Relaxed surfaces of Ge2AsPd8 (R-3c)

Miller indices refer to the conventional cell with roughly a = 7.4 Å, c = 42.0 Å. A slab's termination, or an adsorbate's site, needn't be the most stable one. Unless it was free, the lattice is the bulk crystal's, which may come from another functional.

A (0001) slab (4 As, 8 Ge and 32 Pd atoms), relaxed in RPBE with the first 22 atoms held:
44
Lattice="7.4542 0 0 -3.7271 6.4555 0 0 0 27.1809" pbc="T T F"
Pd -1.173 2.3 6.075
Pd 2.322 4.289 6.075
Pd -1.149 6.322 6.075
As 3.727 2.152 6.315
Ge 0 0 6.444
As 0 4.304 7
Pd 5.113 0.192 7.362
Pd 1.337 1.932 7.362
Pd 4.732 4.332 7.362
Pd 3.727 2.152 8.86
Pd -0.891 2.795 8.969
Pd 1.752 4.287 8.969
Pd -0.862 5.83 8.969
Pd 0 0 9.135
Ge 4.917 0.092 10.242
Ge 1.348 2.152 10.242
Ge 4.917 4.212 10.242
Pd 0 4.304 11.313
Pd -0.879 1.532 11.549
Pd 2.84 4.928 11.549
Pd -1.961 6.451 11.549
Pd 3.727 2.152 11.566
Pd 4.61 0.092 13.137
Pd 1.449 2.373 13.094
Pd 5.176 3.928 13.052
As -0.005 0.083 13.478
Ge 0.07 4.326 13.843
As 3.725 2.284 14.228
Pd 2.548 4.604 14.491
Pd -1.616 6.06 14.748
Pd -0.8 2.099 14.761
Pd 4.469 0.672 15.958
Pd 1.943 2.15 16.066
Pd 4.738 3.664 16.208
Pd 0.236 4.387 16.312
Pd 3.577 6.376 16.389
Ge 6.081 1.893 17.5
Ge -1.302 6.163 17.469
Ge 1.902 3.622 18.206
Pd 3.688 1.935 18.429
Pd 1.471 6.015 18.41
Pd 0.815 1.361 18.611
Pd 4.096 4.886 18.663
Pd -0.716 3.922 18.792
